Relaxed structures: Fm-3m Co2FeAl(110) on Pm-3m SrTiO3(100)

2 cells of Co2FeAl(110) on 3 of SrTiO3(100), with [1-10] along [010]; the film is strained by +3.7% and −2.2% in the plane and −0.8% along its normal. The learned potential PET-MAD placed the film on the substrate, for up to three pairs of terminations. DFT then relaxed up to 6 Å on each side of the interface, with the rest of the substrate held and the rest of the film rigid, and the same atoms of each slab alone.

The interface (12 Al, 24 Co, 12 Fe, 45 O, 15 Sr and 15 Ti atoms), relaxed in r2SCAN+rVV10:
123
Lattice="3.902 0 0 0 11.7059 0 0 0 43.2" pbc="T T F"
O 1.948 1.948 6.786
O 1.948 5.85 6.786
O 1.948 9.752 6.786
Sr 0.004 0.002 6.995
Sr 0.004 3.904 6.995
Sr 0.004 7.806 6.995
O 3.901 1.949 8.732
Ti 1.952 1.952 8.687
O 1.95 3.9 8.732
Ti 1.952 5.854 8.687
O 3.901 5.851 8.732
O 1.95 7.802 8.732
Ti 1.952 9.756 8.687
O 3.901 9.753 8.732
O 1.95 11.704 8.732
Sr 0.002 0.001 10.74
O 1.95 1.949 10.698
Sr 0.002 3.903 10.74
O 1.95 5.851 10.698
Sr 0.002 7.805 10.74
O 1.95 9.753 10.698
O 1.951 0 12.633
O 0 1.951 12.633
Ti 1.951 1.951 12.633
O 1.951 3.902 12.633
O 0 5.853 12.633
Ti 1.951 5.853 12.633
O 1.951 7.804 12.633
O 0 9.755 12.633
Ti 1.951 9.755 12.633
Sr 0 0 14.584
O 1.951 1.951 14.584
Sr 0 3.902 14.584
O 1.951 5.853 14.584
Sr 0 7.804 14.584
O 1.951 9.755 14.584
O 1.951 0 16.535
O 0 1.951 16.535
Ti 1.951 1.951 16.535
O 1.951 3.902 16.535
O 0 5.853 16.535
Ti 1.951 5.853 16.535
O 1.951 7.804 16.535
O 0 9.755 16.535
Ti 1.951 9.755 16.535
Sr 0 0 18.486
O 1.951 1.951 18.486
Sr 0 3.902 18.486
O 1.951 5.853 18.486
Sr 0 7.804 18.486
O 1.951 9.755 18.486
O 1.951 0.009 20.445
Ti 1.95 1.969 20.4
O 1.951 3.887 20.43
O 0 5.851 20.438
Ti 1.951 9.738 20.413
O 0 9.764 20.428
O 0 1.944 20.456
Ti 1.951 5.854 20.478
O 1.951 7.812 20.453
Sr 0 11.67 22.328
O 1.951 1.974 22.408
Sr 0 4.006 22.433
O 1.951 5.821 22.378
Sr 0 7.732 22.442
O 1.951 9.785 22.367
Ti 1.951 1.91 24.254
O 0 5.802 24.284
Ti 1.951 9.762 24.261
O 0 9.888 24.331
O 1.951 0.008 24.355
O 1.951 7.867 24.35
O 0 1.838 24.513
O 1.951 3.823 24.482
Ti 1.951 5.875 24.559
Co 1.951 0.012 26.294
Al 0 1.647 26.408
Co 1.951 3.285 26.377
Fe 0 10.069 26.393
Co 1.951 8.652 26.506
Fe 0 4.708 26.624
Al 0 7.289 26.605
Co 1.951 5.966 26.845
Co 0 0.079 28.302
Fe 1.951 1.551 28.343
Co 0 3.019 28.402
Al 1.951 10.335 28.4
Co 0 8.87 28.482
Al 1.951 4.421 28.599
Co 0 5.931 28.621
Fe 1.951 7.44 28.624
Co 1.951 0.099 30.391
Al 0 1.527 30.401
Fe 0 10.366 30.431
Co 1.951 2.963 30.457
Fe 0 4.446 30.501
Co 1.951 5.943 30.51
Al 0 7.439 30.512
Co 1.951 8.925 30.474
Co 0 0.092 32.437
Fe 1.951 1.556 32.437
Co 0 3.019 32.437
Al 1.951 4.482 32.437
Co 0 5.945 32.437
Fe 1.951 7.409 32.437
Co 0 8.872 32.437
Al 1.951 10.335 32.437
Co 1.951 0.092 34.416
Al 0 1.556 34.416
Co 1.951 3.019 34.416
Fe 0 4.482 34.416
Co 1.951 5.945 34.416
Al 0 7.409 34.416
Co 1.951 8.872 34.416
Fe 0 10.335 34.416
Co 0 0.092 36.395
Fe 1.951 1.556 36.395
Co 0 3.019 36.395
Al 1.951 4.482 36.395
Co 0 5.945 36.395
Fe 1.951 7.409 36.395
Co 0 8.872 36.395
Al 1.951 10.335 36.395

The strained slab of Fm-3m Co2FeAl(110) alone (12 Al, 24 Co and 12 Fe atoms), relaxed in r2SCAN+rVV10:
48
Lattice="3.902 0 0 0 11.7059 0 0 0 23.04" pbc="T T F"
Al 0.002 1.585 6.532
Al 0.002 7.437 6.532
Co 1.953 0.108 6.588
Co 1.953 3.06 6.588
Co 1.953 5.961 6.588
Co 1.953 8.913 6.588
Fe 0.002 4.511 6.663
Fe 0.002 10.364 6.663
Fe 1.953 1.584 8.532
Fe 1.953 7.437 8.532
Co 0.002 0.125 8.552
Co 0.002 3.044 8.552
Al 1.953 4.511 8.578
Co 0.002 5.978 8.552
Co 0.002 8.897 8.552
Al 1.953 10.364 8.578
Co 1.953 0.124 10.536
Al 0.002 1.584 10.539
Co 1.953 3.044 10.536
Fe 0.002 4.511 10.539
Co 1.953 5.977 10.536
Al 0.002 7.437 10.539
Co 1.953 8.897 10.536
Fe 0.002 10.364 10.539
Co 0.002 0.121 12.509
Fe 1.953 1.584 12.509
Co 0.002 3.048 12.509
Al 1.953 4.511 12.509
Co 0.002 5.974 12.509
Fe 1.953 7.437 12.509
Co 0.002 8.901 12.509
Al 1.953 10.364 12.509
Co 1.953 0.121 14.489
Al 0.002 1.584 14.489
Co 1.953 3.048 14.489
Fe 0.002 4.511 14.489
Co 1.953 5.974 14.489
Al 0.002 7.437 14.489
Co 1.953 8.901 14.489
Fe 0.002 10.364 14.489
Co 0.002 0.121 16.468
Fe 1.953 1.584 16.468
Co 0.002 3.048 16.468
Al 1.953 4.511 16.468
Co 0.002 5.974 16.468
Fe 1.953 7.437 16.468
Co 0.002 8.901 16.468
Al 1.953 10.364 16.468

The interface (12 Al, 24 Co, 12 Fe, 45 O, 15 Sr and 15 Ti atoms), relaxed in r2SCAN+rVV10:
123
Lattice="3.902 0 0 0 11.7059 0 0 0 43.2" pbc="T T F"
O 1.989 0.035 6.592
O 0.046 1.98 6.598
O 1.989 3.937 6.592
O 0.046 5.881 6.598
O 1.989 7.839 6.592
O 0.046 9.783 6.598
Ti 1.89 1.905 6.686
Ti 1.89 5.806 6.686
Ti 1.89 9.708 6.686
Sr 3.867 3.886 8.426
Sr 3.867 7.787 8.426
Sr 3.867 11.69 8.426
O 1.97 1.957 8.526
O 1.97 5.859 8.526
O 1.97 9.761 8.526
O 1.979 0.001 10.477
Ti 1.908 1.948 10.494
O 0.022 1.952 10.476
O 1.979 3.902 10.477
Ti 1.908 5.85 10.494
O 0.022 5.854 10.476
O 1.979 7.804 10.477
O 0.022 9.756 10.476
Ti 1.908 9.752 10.494
Sr 0 0 12.416
O 1.951 1.951 12.416
Sr 0 3.902 12.416
O 1.951 5.853 12.416
Sr 0 7.804 12.416
O 1.951 9.755 12.416
O 1.951 0 14.367
O 0 1.951 14.367
Ti 1.951 1.951 14.367
O 1.951 3.902 14.367
O 0 5.853 14.367
Ti 1.951 5.853 14.367
O 1.951 7.804 14.367
O 0 9.755 14.367
Ti 1.951 9.755 14.367
Sr 0 0 16.318
O 1.951 1.951 16.318
Sr 0 3.902 16.318
O 1.951 5.853 16.318
Sr 0 7.804 16.318
O 1.951 9.755 16.318
O 1.951 0 18.269
O 0 1.951 18.269
Ti 1.951 1.951 18.269
O 1.951 3.902 18.269
O 0 5.853 18.269
Ti 1.951 5.853 18.269
O 1.951 7.804 18.269
O 0 9.755 18.269
Ti 1.951 9.755 18.269
Sr 0 -0.001 20.189
O 1.951 1.945 20.221
Sr 0 3.936 20.189
O 1.951 5.861 20.186
Sr 0 7.776 20.193
O 1.951 9.751 20.236
O 0 5.859 22.105
O 1.951 11.704 22.123
O 0 1.949 22.179
Ti 1.951 1.955 22.158
O 1.951 3.875 22.168
Ti 1.951 5.856 22.215
O 1.951 7.834 22.203
O 0 9.751 22.206
Ti 1.951 9.757 22.192
Sr 0 11.667 23.924
Sr 0 3.95 23.986
O 1.951 5.833 24.044
Sr 0 7.788 23.981
O 1.951 1.85 24.173
O 1.951 9.895 24.229
Al 1.951 1.816 26.001
Fe 1.951 9.932 26.251
Co 0 5.797 26.915
Al 1.951 7.241 26.854
Co 0 8.676 26.869
Co 3.901 0.382 26.96
Co 0 2.855 26.972
Fe 1.951 4.327 26.953
Co 1.951 0.072 28.518
Co 1.951 8.816 28.732
Al 0 10.249 28.713
Co 1.951 2.923 28.818
Co 1.951 5.847 28.846
Fe 0 7.322 28.808
Fe 0 1.536 28.934
Al 0 4.406 28.882
Co 0 8.831 30.746
Fe 1.951 10.271 30.707
Co 0 11.701 30.746
Al 1.951 1.444 30.772
Co 0 2.944 30.824
Fe 1.951 4.41 30.806
Co 0 5.882 30.8
Al 1.951 7.368 30.768
Co 1.951 0.025 32.747
Fe 0 1.488 32.747
Co 1.951 2.951 32.747
Al 0 4.414 32.747
Co 1.951 5.877 32.747
Fe 0 7.341 32.747
Co 1.951 8.804 32.747
Al 0 10.267 32.747
Co 0 0.025 34.726
Al 1.951 1.488 34.726
Co 0 2.951 34.726
Fe 1.951 4.414 34.726
Co 0 5.877 34.726
Al 1.951 7.341 34.726
Co 0 8.804 34.726
Fe 1.951 10.267 34.726
Co 1.951 0.025 36.705
Fe 0 1.488 36.705
Co 1.951 2.951 36.705
Al 0 4.414 36.705
Co 1.951 5.877 36.705
Fe 0 7.341 36.705
Co 1.951 8.804 36.705
Al 0 10.267 36.705
